Relaxed point defects in ZnSe2Li2 (Pmm2)

Each is one defect in a periodic cell, named by the atoms that it adds and removes. Nearby atoms may have rearranged, and its site needn't be the most stable one. Unless it was free, the lattice is the bulk crystal's, which may come from another functional.

One interstitial Zn atom (Li96Se96Zn49, charge +2), relaxed in r2SCAN+rVV10:
241
Lattice="8.2092 -8.2205 0 -8.2092 -8.2205 0 0 0 -34.5841" pbc="T T T"
Se -0.042 -6.167 -34.579
Se 4.136 -6.174 -34.579
Se 0.004 -14.388 -34.513
Se -4.113 -6.168 -34.514
Zn -0.19 -12.137 -33.15
Zn 0.021 -8.195 -33.152
Zn 4.07 -8.205 -33.151
Zn -6.158 -6.166 -33.198
Zn 0.026 -4.137 -33.153
Zn 4.077 -4.146 -33.153
Zn 4.292 -12.14 -33.15
Zn -3.931 -8.439 -33.128
Zn -0.185 -0.21 -33.144
Se 2.05 -12.362 -31.813
Se -6.16 -8.193 -31.811
Se -2.096 -12.335 -31.707
Se 2.046 -8.27 -31.738
Se -2.011 -8.229 -31.702
Se 6.11 -8.23 -31.707
Se -2.01 -4.113 -31.709
Se 2.05 -4.073 -31.737
Li 2.05 -6.173 -30.398
Li -6.159 -10.269 -30.298
Li -2.052 -10.286 -30.319
Li 2.05 -10.294 -30.296
Li -2.022 -6.17 -30.329
Li 6.125 -6.173 -30.328
Li -2.053 -2.065 -30.32
Li -6.157 -6.17 -30.206
Li -0.074 -12.359 -30.029
Li -4.021 -8.211 -30.016
Li 0.04 -8.244 -30.013
Li 4.058 -8.242 -30.018
Li 8.117 -8.214 -30.014
Li -4.032 -4.136 -30.031
Li 0.045 -4.11 -30.019
Li 4.059 -4.109 -30.018
Se -0.003 -14.395 -28.727
Se -4.113 -10.268 -28.738
Se 0.007 -10.311 -28.738
Se 4.098 -10.308 -28.74
Se -4.101 -6.173 -28.728
Se 0.009 -6.177 -28.742
Se 4.097 -6.177 -28.742
Se 0.01 -2.05 -28.737
Zn -2.052 -10.305 -27.268
Zn 2.052 -10.314 -27.264
Zn -6.156 -6.193 -27.253
Zn -2.027 -6.183 -27.271
Zn 2.053 -6.19 -27.275
Zn 6.134 -6.184 -27.27
Zn -2.051 -2.085 -27.269
Zn 2.053 -2.083 -27.258
Se -2.051 -12.357 -25.964
Se 2.053 -12.362 -25.953
Se -6.156 -8.246 -25.957
Se -2.046 -8.243 -25.973
Se 2.052 -8.247 -25.966
Se 6.163 -8.244 -25.975
Se -2.045 -4.135 -25.963
Se 2.054 -4.141 -25.961
Zn -0.001 -12.359 -24.572
Zn -4.097 -8.252 -24.575
Zn 0.001 -8.254 -24.579
Zn 4.11 -8.253 -24.587
Zn -4.1 -4.139 -24.573
Zn 0.005 -4.135 -24.577
Zn 4.106 -4.137 -24.575
Zn -0.001 -0.034 -24.57
Se 0.002 -14.415 -23.254
Se 0.003 -10.304 -23.251
Se 4.111 -10.303 -23.25
Se -4.096 -6.195 -23.251
Se 0.005 -6.194 -23.262
Se 4.108 -6.196 -23.26
Se -4.099 -10.304 -23.246
Se 0.004 -2.087 -23.249
Zn -2.048 -10.303 -21.874
Zn 2.056 -10.304 -21.883
Zn -6.153 -6.196 -21.88
Zn -2.044 -6.197 -21.873
Zn 2.057 -6.196 -21.884
Zn 6.158 -6.196 -21.873
Zn -2.047 -2.084 -21.875
Zn 2.056 -2.083 -21.878
Se 2.061 -12.355 -20.556
Se 2.059 -8.252 -20.553
Se 2.06 -4.135 -20.556
Se -2.048 -12.354 -20.547
Se -6.149 -8.251 -20.549
Se -2.046 -8.252 -20.545
Se 6.164 -8.253 -20.543
Se -2.047 -4.136 -20.547
Zn 0.009 -12.357 -19.186
Zn -4.099 -8.244 -19.183
Zn 0.009 -8.244 -19.182
Zn 4.108 -8.245 -19.184
Zn -4.101 -4.137 -19.182
Zn 0.009 -4.136 -19.185
Zn 4.108 -4.137 -19.182
Zn 0.009 -0.024 -19.18
Se 0.007 -14.409 -17.841
Se -4.094 -10.296 -17.849
Se 0.01 -10.298 -17.849
Se 4.115 -10.298 -17.849
Se -4.095 -6.19 -17.844
Se 0.007 -6.188 -17.843
Se 4.114 -6.189 -17.843
Se 0.01 -2.077 -17.848
Zn -2.041 -10.289 -16.501
Zn 2.065 -10.29 -16.5
Zn -6.147 -6.181 -16.5
Zn -2.045 -6.18 -16.499
Zn 2.063 -6.181 -16.5
Zn 6.164 -6.181 -16.499
Zn -2.041 -2.068 -16.5
Zn 2.066 -2.069 -16.501
Se -2.049 -12.342 -15.083
Se 2.056 -12.343 -15.081
Se -6.153 -8.232 -15.082
Se -2.05 -8.232 -15.082
Se 2.056 -8.232 -15.082
Se 6.16 -8.232 -15.082
Se -2.049 -4.122 -15.082
Se 2.056 -4.122 -15.081
Li 0.002 -12.334 -13.666
Li -4.102 -8.224 -13.665
Li 0.002 -8.223 -13.665
Li 4.107 -8.224 -13.666
Li -4.102 -4.113 -13.665
Li 0.002 -4.114 -13.666
Li 4.107 -4.113 -13.665
Li 0.002 -0.003 -13.665
Li -2.052 -10.281 -13.53
Li 2.053 -10.282 -13.529
Li -6.155 -6.171 -13.529
Li -2.051 -6.17 -13.529
Li 2.054 -6.171 -13.528
Li 6.158 -6.17 -13.529
Li -2.052 -2.061 -13.53
Li 2.053 -2.061 -13.529
Se 0 -14.385 -12.077
Se -4.105 -10.275 -12.077
Se 0 -10.275 -12.077
Se 4.105 -10.275 -12.077
Se -4.104 -6.165 -12.076
Se 0 -6.165 -12.076
Se 4.105 -6.165 -12.076
Se 0 -2.055 -12.077
Li -2.053 -14.381 -10.575
Li 2.051 -14.381 -10.576
Li -0.002 -12.327 -10.602
Li 4.103 -12.327 -10.601
Li -6.158 -10.272 -10.576
Li -2.054 -10.271 -10.576
Li 2.051 -10.269 -10.576
Li 6.156 -10.271 -10.576
Li -4.106 -8.218 -10.602
Li -0.002 -8.217 -10.601
Li 4.102 -8.217 -10.601
Li 8.207 -8.218 -10.601
Li -2.053 -6.16 -10.575
Li 2.051 -6.16 -10.575
Li -0.002 -4.107 -10.601
Li 4.102 -4.107 -10.6
Se -2.055 -12.325 -9.054
Se 2.049 -12.323 -9.055
Se -6.16 -8.217 -9.055
Se -2.056 -8.216 -9.054
Se 2.049 -8.215 -9.053
Se 6.154 -8.216 -9.054
Se -2.055 -4.104 -9.054
Se 2.049 -4.105 -9.053
Li 2.048 -14.379 -7.585
Li -4.108 -12.325 -7.579
Li -0.003 -12.322 -7.582
Li 4.1 -12.321 -7.582
Li -2.056 -10.269 -7.576
Li 2.047 -10.268 -7.576
Li 6.153 -10.269 -7.576
Li -4.109 -8.216 -7.582
Li -0.004 -8.213 -7.579
Li 4.101 -8.213 -7.579
Li 8.206 -8.216 -7.582
Li -2.056 -6.159 -7.58
Li 2.048 -6.159 -7.575
Li 6.152 -6.159 -7.58
Li -0.004 -4.105 -7.579
Li 2.048 -2.05 -7.576
Se -0.002 -14.38 -6.035
Se -4.109 -10.272 -6.027
Se -0.005 -10.269 -6.026
Se 4.1 -10.268 -6.027
Se -4.112 -6.159 -6.036
Se -0.006 -6.16 -6.029
Se 4.101 -6.16 -6.029
Se -0.004 -2.051 -6.027
Li -0.002 -16.435 -4.584
Li -2.053 -14.382 -4.566
Li 2.048 -14.381 -4.572
Li -0.004 -12.327 -4.583
Li 4.098 -12.326 -4.584
Li -2.058 -10.272 -4.553
Li 2.047 -10.26 -4.551
Li 6.152 -10.271 -4.555
Li -4.109 -8.214 -4.585
Li -0.004 -8.212 -4.574
Li 4.098 -8.212 -4.575
Li -2.062 -6.161 -4.565
Li -0.005 -4.108 -4.575
Li 4.098 -4.108 -4.574
Li 2.048 -2.064 -4.552
Li 2.047 -6.162 -4.546
Se -2.044 -12.335 -3.003
Se 2.047 -12.325 -3.005
Se -6.159 -8.223 -3.004
Se -2.073 -8.213 -3.004
Se 2.047 -8.213 -3.001
Se 6.168 -8.212 -3.005
Se -2.072 -4.113 -3.005
Se 2.047 -4.116 -3.002
Li 0.005 -12.277 -1.61
Li 4.089 -12.279 -1.609
Li -4.118 -8.277 -1.603
Li -0.012 -8.187 -1.616
Li 4.106 -8.19 -1.617
Li -6.157 -6.165 -1.59
Li 4.103 -4.154 -1.615
Li -0.012 -4.149 -1.617
Li 0.007 -0.053 -1.615
Li -2.058 -10.276 -1.485
Li 2.047 -10.254 -1.473
Li 6.154 -10.274 -1.485
Li -2.044 -6.164 -1.528
Li 6.138 -6.166 -1.526
Li 2.049 -2.079 -1.477
Li 2.046 -6.167 -1.429
Se -4.104 -10.323 -0.025
Se -0.009 -10.236 -0.025
Se 4.105 -10.24 -0.026
Se -0.007 -2.1 -0.029

Se in place of one Li atom (Li95Se97Zn48, charge +1), loosely relaxed in r2SCAN+rVV10:
240
Lattice="8.2092 -8.2205 0 -8.2092 -8.2205 0 0 0 -34.5841" pbc="T T T"
Se 0.006 -6.164 -34.575
Se 4.104 -6.163 -34.556
Zn -0.203 -12.301 -33.27
Zn -3.847 -8.212 -33.266
Zn 8.005 -8.248 -33.27
Zn -3.842 -4.113 -33.266
Zn 0.014 -8.206 -33.158
Zn 0.016 -4.122 -33.157
Zn 4.084 -8.216 -33.15
Zn 4.084 -4.111 -33.149
Se 2.069 -12.245 -32.039
Se -6.143 -8.3 -32.033
Se -2.076 -12.314 -31.707
Se 2.052 -8.298 -31.731
Se -2.008 -8.181 -31.705
Se 6.131 -8.238 -31.707
Se -2.006 -4.15 -31.705
Se 2.053 -4.031 -31.73
Se 1.526 -14.382 -30.97
Li -2.078 -10.231 -30.369
Li 2.049 -6.165 -30.43
Li 6.115 -6.167 -30.365
Li -2.078 -2.1 -30.368
Li 2.029 -10.337 -30.305
Li -6.181 -10.213 -30.303
Li -2.015 -6.166 -30.268
Li -4.164 -8.095 -30.068
Li -4.167 -4.238 -30.069
Li 4.062 -8.258 -30.02
Li 0.043 -8.222 -30.031
Li 8.034 -8.19 -29.953
Li 0.044 -4.109 -30.03
Li 4.062 -4.076 -30.02
Li -0.181 -12.363 -29.947
Se -4.113 -10.206 -28.75
Se 0.007 -10.285 -28.721
Se 4.097 -10.349 -28.749
Se 0.051 -6.165 -28.714
Se 4.094 -6.167 -28.743
Se 0.007 -2.046 -28.72
Se -3.971 -6.167 -28.611
Se -0.036 -14.389 -28.528
Zn -6.136 -10.271 -27.269
Zn 2.072 -10.285 -27.271
Zn -2.062 -10.248 -27.284
Zn -6.036 -6.166 -27.275
Zn 2.068 -6.167 -27.278
Zn -2.061 -2.085 -27.285
Zn -1.994 -6.167 -27.234
Zn 6.033 -6.168 -27.204
Se -2.05 -12.308 -25.951
Se 2.081 -8.228 -25.955
Se 2.082 -4.108 -25.953
Se 2.086 -12.328 -25.937
Se -6.125 -8.225 -25.938
Se -2.007 -8.232 -25.919
Se 6.155 -8.247 -25.949
Se -2.009 -4.102 -25.922
Zn -4.091 -12.324 -24.564
Zn 0.023 -12.332 -24.587
Zn -8.187 -8.224 -24.587
Zn -4.071 -8.223 -24.566
Zn 0.04 -8.228 -24.565
Zn 4.113 -8.236 -24.564
Zn -4.069 -4.109 -24.565
Zn 0.038 -4.106 -24.565
Se 0.011 -14.388 -23.249
Se -4.078 -10.276 -23.221
Se 0.028 -10.285 -23.23
Se 4.129 -10.279 -23.218
Se -4.077 -6.167 -23.232
Se 0.03 -6.167 -23.232
Se 4.126 -6.17 -23.239
Se 0.029 -2.05 -23.229
Zn -2.032 -14.388 -21.871
Zn -6.13 -10.274 -21.859
Zn -2.021 -10.279 -21.86
Zn 2.076 -10.282 -21.859
Zn -6.138 -6.167 -21.882
Zn -2.023 -6.167 -21.871
Zn 2.079 -6.168 -21.865
Zn -2.021 -2.056 -21.86
Se -2.034 -12.339 -20.528
Se 2.071 -12.342 -20.528
Se -6.137 -8.214 -20.529
Se -2.031 -8.218 -20.531
Se 2.073 -8.221 -20.528
Se 6.176 -8.217 -20.528
Se -2.031 -4.117 -20.53
Se 2.072 -4.115 -20.528
Zn -4.085 -12.334 -19.164
Zn 0.018 -12.336 -19.164
Zn -8.189 -8.221 -19.163
Zn -4.082 -8.221 -19.165
Zn 0.021 -8.222 -19.165
Zn 4.123 -8.223 -19.164
Zn -4.083 -4.115 -19.166
Zn 0.02 -4.113 -19.165
Se 0.01 -14.388 -17.82
Se -4.091 -10.278 -17.825
Se 0.012 -10.278 -17.824
Se 4.117 -10.279 -17.825
Se -4.089 -6.167 -17.823
Se 0.013 -6.168 -17.826
Se 4.116 -6.167 -17.826
Se 0.012 -2.058 -17.824
Zn -2.043 -14.387 -16.479
Zn -6.144 -10.277 -16.482
Zn -2.04 -10.277 -16.482
Zn 2.065 -10.277 -16.483
Zn -6.143 -6.167 -16.48
Zn -2.038 -6.167 -16.48
Zn 2.065 -6.167 -16.481
Zn -2.04 -2.057 -16.482
Se -2.052 -12.331 -15.065
Se 2.054 -12.332 -15.064
Se -6.156 -8.222 -15.064
Se -2.05 -8.222 -15.064
Se 2.053 -8.223 -15.065
Se 6.158 -8.223 -15.065
Se -2.051 -4.111 -15.065
Se 2.054 -4.111 -15.065
Li -0.001 -12.331 -13.646
Li -4.105 -8.221 -13.645
Li 0 -8.221 -13.645
Li 4.104 -8.221 -13.645
Li -4.105 -4.11 -13.645
Li 0 -4.11 -13.645
Li 4.104 -4.11 -13.645
Li -0.001 -0.001 -13.645
Li -2.054 -10.276 -13.509
Li 2.05 -10.276 -13.508
Li -6.159 -6.166 -13.509
Li -2.054 -6.166 -13.509
Li 2.051 -6.166 -13.509
Li 6.155 -6.166 -13.509
Li -2.054 -2.056 -13.509
Li 2.05 -2.056 -13.508
Se -0.003 -14.385 -12.064
Se -4.107 -10.275 -12.063
Se -0.003 -10.276 -12.064
Se 4.102 -10.275 -12.063
Se -4.107 -6.165 -12.064
Se -0.002 -6.165 -12.064
Se 4.102 -6.165 -12.064
Se -0.003 -2.055 -12.064
Li 2.048 -14.385 -10.554
Li -0.005 -12.33 -10.579
Li 4.1 -12.33 -10.579
Li -2.056 -10.275 -10.552
Li 2.048 -10.274 -10.553
Li 6.153 -10.275 -10.552
Li -4.109 -8.22 -10.579
Li -0.004 -8.22 -10.578
Li 4.1 -8.22 -10.578
Li 8.204 -8.22 -10.579
Li -2.056 -6.165 -10.553
Li 2.049 -6.164 -10.553
Li 6.153 -6.165 -10.552
Li -0.004 -4.11 -10.579
Li 4.1 -4.11 -10.578
Li 2.048 -2.054 -10.553
Se -2.058 -12.33 -9.046
Se 2.046 -12.329 -9.048
Se -6.162 -8.22 -9.048
Se -2.057 -8.219 -9.046
Se 2.047 -8.219 -9.047
Se 6.151 -8.219 -9.046
Se -2.056 -4.109 -9.046
Se 2.047 -4.109 -9.047
Li 2.045 -14.384 -7.557
Li -0.005 -12.329 -7.557
Li 4.098 -12.329 -7.56
Li -2.058 -10.274 -7.553
Li 2.047 -10.274 -7.554
Li 6.152 -10.274 -7.554
Li -4.111 -8.219 -7.559
Li -0.004 -8.219 -7.556
Li 4.098 -8.218 -7.556
Li 8.204 -8.219 -7.558
Li -2.056 -6.164 -7.554
Li 2.047 -6.164 -7.553
Li 6.15 -6.164 -7.553
Li -0.004 -4.109 -7.556
Li 4.098 -4.109 -7.556
Li 2.047 -2.054 -7.554
Se -0.006 -14.384 -6.03
Se -4.112 -10.274 -6.029
Se -0.003 -10.274 -6.028
Se 4.097 -10.274 -6.03
Se -4.113 -6.164 -6.033
Se -0.002 -6.163 -6.027
Se 4.097 -6.164 -6.027
Se -0.003 -2.054 -6.028
Li -0.008 -12.329 -4.56
Li 4.097 -12.331 -4.565
Li -4.113 -8.217 -4.564
Li 0.001 -8.219 -4.556
Li 4.095 -8.219 -4.555
Li 8.202 -8.218 -4.56
Li 0 -4.108 -4.555
Li 4.094 -4.108 -4.555
Li 2.045 -14.384 -4.532
Li -2.058 -10.273 -4.538
Li 2.047 -10.271 -4.526
Li 6.151 -10.274 -4.538
Li -2.059 -6.163 -4.542
Li 2.049 -6.163 -4.52
Li 6.149 -6.163 -4.535
Li 2.047 -2.055 -4.526
Se -2.064 -12.329 -3.016
Se 2.044 -12.33 -3.009
Se -6.165 -8.217 -3.009
Se -2.057 -8.215 -3.024
Se 2.051 -8.219 -2.998
Se 6.145 -8.218 -3.016
Se -2.057 -4.112 -3.025
Se 2.05 -4.108 -2.998
Li -0.013 -12.318 -1.617
Li 4.101 -12.32 -1.625
Li -4.108 -8.226 -1.624
Li -0.011 -8.204 -1.599
Li 4.105 -8.208 -1.586
Li 8.196 -8.229 -1.617
Li -0.011 -4.123 -1.598
Li 4.105 -4.118 -1.586
Li 2.039 -14.384 -1.453
Li -2.067 -10.267 -1.484
Li 6.142 -10.281 -1.484
Li -2.036 -6.163 -1.476
Li 6.137 -6.163 -1.465
Li 2.041 -10.277 -1.445
Li 2.055 -6.163 -1.433
Li 2.041 -2.05 -1.445
Se -0.032 -14.384 -0.019
Se -4.103 -10.276 -0.001
Se 4.107 -10.271 -0.002
Se -0.035 -10.245 -0.027
Se -4.083 -6.163 -0.036
Se -0.035 -2.083 -0.027

Se in place of one Li atom (Li95Se97Zn48, charge -1), relaxed in r2SCAN+rVV10:
240
Lattice="8.2092 -8.2205 0 -8.2092 -8.2205 0 0 0 -34.5841" pbc="T T T"
Zn -0.083 -12.268 -33.215
Zn -4.054 -8.248 -33.185
Zn 4.118 -8.189 -33.15
Zn 8.157 -8.248 -33.186
Zn -4.022 -4.048 -33.214
Zn -4.088 -12.336 -33.149
Zn -0.014 -8.19 -33.15
Zn -0.017 -4.115 -33.149
Se 2.052 -11.726 -32.032
Se -6.158 -8.69 -31.918
Se 2.052 -8.144 -31.756
Se 2.052 -4.179 -31.757
Se -2.051 -12.354 -31.744
Se -2.054 -8.201 -31.737
Se 6.159 -8.201 -31.737
Se -2.053 -4.133 -31.744
Se 2.051 -14.244 -31.532
Li -2.045 -10.286 -30.427
Li -2.059 -2.065 -30.427
Li -1.961 -14.385 -30.324
Li 2.052 -10.099 -30.257
Li -2.143 -6.164 -30.323
Li 2.052 -6.165 -30.326
Li 2.053 -2.226 -30.272
Li 0.377 -12.626 -30.144
Li 3.726 -12.626 -30.144
Li -7.924 -8.024 -30.101
Li -4.391 -8.025 -30.1
Li -4.063 -12.339 -30.049
Li -0.049 -8.239 -30.036
Li 4.154 -8.239 -30.035
Li -0.043 -4.118 -30.047
Se 0.011 -10.388 -28.765
Se 4.094 -10.39 -28.765
Se -4.106 -10.218 -28.752
Se 0.003 -1.996 -28.75
Se 0.004 -6.177 -28.692
Se 4.101 -6.177 -28.693
Se -0.108 -14.41 -28.534
Se -3.996 -6.188 -28.535
Zn -6.157 -6.189 -27.378
Zn -6.156 -10.274 -27.317
Zn -2.044 -10.301 -27.342
Zn 2.053 -10.316 -27.318
Zn 2.053 -6.186 -27.308
Zn -2.06 -2.08 -27.342
Zn -2.015 -6.178 -27.213
Zn 6.119 -6.176 -27.213
Se 2.052 -8.252 -25.955
Se 2.052 -4.116 -25.954
Se 2.053 -12.356 -25.944
Se -2.087 -12.31 -25.908
Se -2.014 -8.277 -25.919
Se 6.123 -8.276 -25.92
Se -6.158 -8.235 -25.943
Se -2.014 -4.09 -25.912
Zn -0.002 -12.339 -24.616
Zn -4.1 -8.253 -24.617
Zn 0.019 -8.262 -24.581
Zn 4.087 -8.261 -24.582
Zn -4.099 -4.119 -24.617
Zn 0.026 -4.101 -24.58
Zn 4.08 -4.101 -24.578
Zn -0.003 -0.033 -24.615
Se -0.002 -14.404 -23.255
Se -4.099 -6.184 -23.253
Se -4.112 -10.28 -23.203
Se 0.011 -10.304 -23.208
Se 4.095 -10.304 -23.206
Se 0.012 -6.18 -23.243
Se 4.096 -6.18 -23.239
Se 0.011 -2.061 -23.206
Zn -6.156 -10.271 -21.867
Zn -2.048 -10.29 -21.889
Zn 2.051 -10.306 -21.865
Zn -6.156 -6.185 -21.913
Zn -2.048 -6.182 -21.909
Zn 2.054 -6.179 -21.887
Zn 6.159 -6.183 -21.909
Zn -2.05 -2.07 -21.89
Se 2.055 -12.361 -20.519
Se -2.052 -12.347 -20.529
Se -6.154 -8.219 -20.513
Se -2.049 -8.231 -20.526
Se 2.055 -8.235 -20.519
Se 6.157 -8.231 -20.526
Se -2.05 -4.126 -20.529
Se 2.056 -4.118 -20.521
Zn -0.002 -12.347 -19.18
Zn -4.097 -8.219 -19.178
Zn 0.001 -8.226 -19.177
Zn 4.108 -8.225 -19.178
Zn 8.207 -8.219 -19.177
Zn -4.1 -4.126 -19.178
Zn 0.001 -4.119 -19.18
Zn 4.108 -4.119 -19.179
Se -0.003 -14.392 -17.804
Se -4.101 -10.279 -17.822
Se 0.002 -10.285 -17.821
Se 4.108 -10.284 -17.822
Se -4.098 -6.172 -17.805
Se 0.002 -6.171 -17.81
Se 4.107 -6.171 -17.812
Se 0.001 -2.058 -17.821
Zn -6.154 -10.275 -16.485
Zn -2.05 -10.277 -16.482
Zn 2.055 -10.278 -16.485
Zn -6.154 -6.166 -16.478
Zn -2.046 -6.166 -16.474
Zn 2.055 -6.166 -16.479
Zn 6.154 -6.166 -16.473
Zn -2.051 -2.056 -16.482
Se 2.053 -12.33 -15.051
Se -6.157 -8.222 -15.052
Se -2.05 -8.223 -15.05
Se 2.052 -8.223 -15.053
Se 6.156 -8.223 -15.05
Se 2.053 -4.109 -15.053
Se -2.053 -12.33 -15.049
Se -2.051 -4.109 -15.049
Li 0 -12.329 -13.633
Li -4.104 -8.219 -13.634
Li 0.001 -8.22 -13.633
Li 4.104 -8.22 -13.633
Li -4.104 -4.109 -13.633
Li 0.001 -4.108 -13.633
Li 4.104 -4.108 -13.633
Li 0 0.001 -13.634
Li -2.053 -10.275 -13.5
Li 2.052 -10.275 -13.502
Li -6.157 -6.165 -13.501
Li -2.052 -6.165 -13.5
Li 2.052 -6.164 -13.503
Li 6.156 -6.165 -13.5
Li -2.053 -2.054 -13.5
Li 2.052 -2.054 -13.501
Se -0.001 -14.383 -12.057
Se -4.105 -10.273 -12.057
Se 0 -10.273 -12.057
Se 4.104 -10.273 -12.057
Se -4.105 -6.163 -12.057
Se 0 -6.163 -12.057
Se 4.104 -6.163 -12.057
Se 0 -2.053 -12.057
Li -0.001 -16.438 -10.561
Li -4.105 -12.328 -10.561
Li -0.001 -12.327 -10.561
Li 4.104 -12.327 -10.561
Li -4.105 -8.217 -10.561
Li -0.001 -8.217 -10.561
Li 4.104 -8.217 -10.561
Li -0.001 -4.107 -10.561
Li -2.053 -14.382 -10.536
Li 2.052 -14.382 -10.537
Li -6.157 -10.272 -10.537
Li -2.053 -10.272 -10.536
Li 2.052 -10.271 -10.537
Li 6.156 -10.272 -10.536
Li -2.053 -6.161 -10.536
Li 2.052 -6.161 -10.537
Se -2.052 -12.325 -9.047
Se 2.051 -12.325 -9.049
Se -6.157 -8.216 -9.048
Se -2.054 -8.216 -9.046
Se 2.052 -8.216 -9.048
Se 6.157 -8.216 -9.046
Se -2.053 -4.105 -9.047
Se 2.051 -4.105 -9.048
Li 0.001 -16.434 -7.533
Li -2.05 -14.38 -7.532
Li 2.051 -14.379 -7.534
Li -4.106 -12.324 -7.534
Li 0.001 -12.323 -7.533
Li 4.102 -12.323 -7.533
Li -6.158 -10.271 -7.531
Li -2.054 -10.27 -7.529
Li 2.052 -10.269 -7.53
Li 6.157 -10.27 -7.529
Li -4.107 -8.214 -7.532
Li -0.001 -8.214 -7.534
Li 4.103 -8.214 -7.534
Li -2.056 -6.159 -7.532
Li 2.052 -6.159 -7.533
Li 0 -4.103 -7.534
Se 0.007 -14.376 -6.04
Se -4.109 -10.268 -6.037
Se 0.002 -10.267 -6.036
Se 4.101 -10.267 -6.036
Se -4.113 -6.156 -6.04
Se -0.001 -6.157 -6.042
Se 4.104 -6.157 -6.042
Se 0.003 -2.048 -6.037
Li -2.047 -14.374 -4.519
Li 2.052 -14.374 -4.488
Li -4.108 -12.325 -4.53
Li 0.007 -12.322 -4.527
Li 4.096 -12.322 -4.527
Li -6.158 -10.269 -4.491
Li -2.054 -10.265 -4.514
Li 2.052 -10.262 -4.491
Li 6.157 -10.265 -4.514
Li -8.199 -8.209 -4.53
Li -4.116 -8.21 -4.53
Li -0.001 -8.208 -4.532
Li 4.104 -8.208 -4.532
Li -2.059 -6.154 -4.519
Li 2.052 -6.155 -4.505
Li 0.001 -4.104 -4.53
Se -2.047 -12.327 -3.042
Se 2.052 -12.315 -3.01
Se -6.158 -8.211 -3.011
Se -2.066 -8.199 -3.048
Se 2.052 -8.201 -3.029
Se 6.168 -8.198 -3.048
Se -2.058 -4.106 -3.042
Se 2.052 -4.106 -3.025
Li -0.002 -16.431 -1.558
Li -4.095 -12.336 -1.573
Li -0.004 -12.308 -1.563
Li 4.108 -12.308 -1.563
Li -4.105 -8.21 -1.558
Li -0.018 -8.183 -1.587
Li 4.121 -8.182 -1.586
Li -0.011 -4.116 -1.572
Li -2.066 -10.258 -1.497
Li 6.17 -10.257 -1.498
Li -2.045 -14.373 -1.436
Li 2.052 -14.37 -1.403
Li 2.052 -10.237 -1.403
Li -2.061 -6.154 -1.437
Li 2.052 -6.155 -1.417
Li 2.052 -2.062 -1.409
Se -4.072 -10.304 -0.052
Se -0.058 -10.203 -0.076
Se 4.162 -10.204 -0.076
Se -0.034 -2.084 -0.052
Se -0.012 -14.374 -0.012
Se -4.094 -6.153 -0.013
Se -0.006 -6.153 -0.025
Se 4.11 -6.153 -0.026
